Relaxed structures: P4/nmm SnO(001) on P-43m Cu3TaS4(100)

4 cells of SnO(001) on 2 of Cu3TaS4(100), with [010] along [011]; the film is strained by +1.5% and +1.5% in the plane and −0.3% along its normal. The learned potential PET-MAD placed the film on the substrate, for up to three pairs of terminations. DFT then relaxed up to 6 Å on each side of the interface, with the rest of the substrate held and the rest of the film rigid, and the same atoms of each slab alone.

The interface (24 Cu, 40 O, 32 S, 40 Sn and 8 Ta atoms), relaxed in r2SCAN+rVV10:
144
Lattice="5.4481 5.4481 0 -5.4481 5.4481 0 0 0 60.48" pbc="T T F"
Cu 2.723 2.725 7.902
S 1.382 1.383 9.065
S -1.34 4.108 9.06
S 1.344 6.791 9.056
S -1.38 9.514 9.063
Ta -2.722 2.724 10.244
Ta 2.726 2.725 10.434
Cu 0.003 2.796 10.395
Cu 2.644 5.447 10.395
Cu -2.652 5.451 10.393
Cu 0 8.092 10.395
S 4.034 6.858 11.638
S 1.412 9.481 11.639
S 1.392 4.053 11.754
S -1.396 6.84 11.755
Cu 2.724 8.171 13.046
Cu 2.723 2.724 13.124
S 1.391 1.391 14.473
S -1.391 4.057 14.473
S 4.057 4.057 14.473
S 1.391 6.839 14.473
Ta -2.724 2.724 15.806
Cu 0 2.724 15.806
Ta 2.724 2.724 15.806
Cu -2.724 5.448 15.806
Cu 2.724 5.448 15.806
Cu 0 8.172 15.806
S -1.391 1.391 17.139
S -4.057 4.057 17.139
S 1.391 4.057 17.139
S -1.391 6.839 17.139
Cu -2.724 2.724 18.53
Cu 2.724 2.724 18.53
S 1.391 1.391 19.921
S -1.391 4.057 19.921
S 4.057 4.057 19.921
S 1.391 6.839 19.921
Ta -2.724 2.724 21.254
Cu 0 2.724 21.254
Ta 2.724 2.724 21.254
Cu -2.724 5.448 21.254
Cu 2.724 5.448 21.254
Cu 0 8.172 21.254
S -1.391 1.391 22.587
S -4.057 4.057 22.587
S 1.391 4.057 22.587
S -1.391 6.839 22.587
Cu 2.723 8.171 23.938
Cu 2.723 2.723 24.023
S -1.381 4.069 25.305
S 1.377 6.827 25.303
S 1.413 1.415 25.43
S 4.03 4.033 25.431
Ta 2.721 8.172 26.604
Cu 0.002 2.796 26.684
Cu 2.648 5.443 26.683
Cu -2.654 5.453 26.683
Cu -0.008 8.099 26.682
Ta 2.721 2.724 26.827
S 4.048 6.844 27.963
S 1.392 9.5 27.961
S 1.344 4.101 28.052
S -1.35 6.795 28.052
Cu 2.718 8.171 29.251
Sn 1.338 1.346 30.899
Sn 4.094 4.102 30.898
Sn -1.433 4.024 31.046
Sn 1.416 6.873 31.045
O -0.008 5.448 31.924
O -0.032 2.727 32.102
O 2.716 2.724 32.078
O -2.729 5.425 32.102
O 5.439 5.448 32.082
O 2.712 5.472 32.102
O 0.016 8.169 32.102
O 2.715 8.171 32.354
Sn 1.364 4.076 33.181
Sn -1.379 6.82 33.18
Sn 4.114 6.774 33.289
Sn 1.318 9.571 33.288
Sn 1.354 1.363 35.744
Sn -1.37 4.087 35.744
Sn 4.078 4.087 35.744
Sn 1.354 6.811 35.744
O -0.008 2.724 36.88
O 2.715 2.725 36.879
O -2.732 5.448 36.88
O -0.009 5.45 36.879
O 2.716 5.448 36.88
O 5.439 5.45 36.879
O -0.008 8.172 36.88
O 2.715 8.174 36.879
Sn 1.354 4.088 38.014
Sn -1.37 6.812 38.014
Sn 4.078 6.812 38.014
Sn 1.354 9.536 38.014
Sn 1.354 1.363 40.5
Sn -1.37 4.087 40.5
Sn 4.078 4.087 40.5
Sn 1.354 6.811 40.5
O -0.008 2.724 41.636
O 2.715 2.725 41.635
O -2.732 5.448 41.636
O -0.009 5.45 41.635
O 2.716 5.448 41.636
O 5.439 5.45 41.635
O -0.008 8.172 41.636
O 2.715 8.174 41.635
Sn 1.354 4.088 42.77
Sn -1.37 6.812 42.77
Sn 4.078 6.812 42.77
Sn 1.354 9.536 42.77
Sn 1.354 1.363 45.256
Sn -1.37 4.087 45.256
Sn 4.078 4.087 45.256
Sn 1.354 6.811 45.256
O -0.008 2.724 46.392
O 2.715 2.725 46.391
O -2.732 5.448 46.392
O -0.009 5.45 46.391
O 2.716 5.448 46.392
O 5.439 5.45 46.391
O -0.008 8.172 46.392
O 2.715 8.174 46.391
Sn 1.354 4.088 47.526
Sn -1.37 6.812 47.526
Sn 4.078 6.812 47.526
Sn 1.354 9.536 47.526
Sn 1.358 1.373 50.148
Sn -1.366 4.097 50.148
Sn 4.082 4.097 50.148
Sn 1.358 6.821 50.148
O -0.004 0.009 51.283
O -2.728 2.733 51.283
O -0.006 2.735 51.285
O 2.72 2.733 51.283
O -2.73 5.459 51.285
O -0.004 5.457 51.283
O 2.718 5.459 51.285
O -0.006 8.183 51.285
Sn -1.364 1.372 52.426
Sn -4.088 4.096 52.426
Sn 1.36 4.096 52.426
Sn -1.364 6.82 52.426

The strained slab of P4/nmm SnO(001) alone (40 O and 40 Sn atoms), relaxed in r2SCAN+rVV10:
80
Lattice="5.4481 5.4481 0 -5.4481 5.4481 0 0 0 35.84" pbc="T T F"
Sn 1.347 1.358 7.194
Sn -1.377 4.083 7.194
Sn 4.071 4.082 7.194
Sn 1.348 6.806 7.195
O -0.015 2.721 8.335
O 2.708 2.72 8.334
O -2.739 5.445 8.335
O -0.015 5.444 8.335
O 2.71 5.443 8.334
O 5.433 5.444 8.335
O -0.015 8.168 8.335
O 2.709 8.169 8.335
Sn 1.347 4.082 9.47
Sn -1.377 6.806 9.47
Sn 4.071 6.806 9.47
Sn 1.347 9.53 9.47
Sn 1.343 1.351 12.03
Sn -1.381 4.075 12.03
Sn 4.067 4.075 12.03
Sn 1.343 6.8 12.03
O -0.019 2.712 13.166
O 2.704 2.714 13.165
O -2.743 5.436 13.166
O -0.02 5.438 13.165
O 2.705 5.436 13.166
O 5.428 5.438 13.165
O -0.019 8.16 13.166
O 2.704 8.162 13.165
Sn 1.343 4.076 14.3
Sn -1.381 6.8 14.3
Sn 4.067 6.8 14.3
Sn 1.343 9.524 14.3
Sn 1.343 1.351 16.785
Sn -1.381 4.075 16.785
Sn 4.067 4.075 16.785
Sn 1.343 6.8 16.785
O -0.019 2.712 17.922
O 2.704 2.714 17.921
O -2.743 5.436 17.922
O -0.02 5.438 17.921
O 2.705 5.436 17.922
O 5.428 5.438 17.921
O -0.019 8.16 17.922
O 2.704 8.162 17.921
Sn 1.343 4.076 19.056
Sn -1.381 6.8 19.056
Sn 4.067 6.8 19.056
Sn 1.343 9.524 19.056
Sn 1.343 1.351 21.541
Sn -1.381 4.075 21.541
Sn 4.067 4.075 21.541
Sn 1.343 6.8 21.541
O -0.019 2.712 22.677
O 2.704 2.714 22.677
O -2.743 5.436 22.677
O -0.02 5.438 22.677
O 2.705 5.436 22.677
O 5.428 5.438 22.677
O -0.019 8.16 22.677
O 2.704 8.162 22.677
Sn 1.343 4.076 23.812
Sn -1.381 6.8 23.812
Sn 4.067 6.8 23.812
Sn 1.343 9.524 23.812
Sn 1.347 1.361 26.434
Sn -1.377 4.085 26.434
Sn 4.071 4.085 26.434
Sn 1.347 6.81 26.434
O -0.017 2.723 27.571
O 2.709 2.721 27.569
O -2.741 5.447 27.571
O -0.015 5.445 27.569
O 2.707 5.447 27.571
O 5.433 5.445 27.569
O -0.017 8.171 27.571
O 2.709 8.169 27.569
Sn 1.349 4.084 28.712
Sn -1.375 6.808 28.712
Sn 4.073 6.808 28.712
Sn 1.349 9.532 28.712
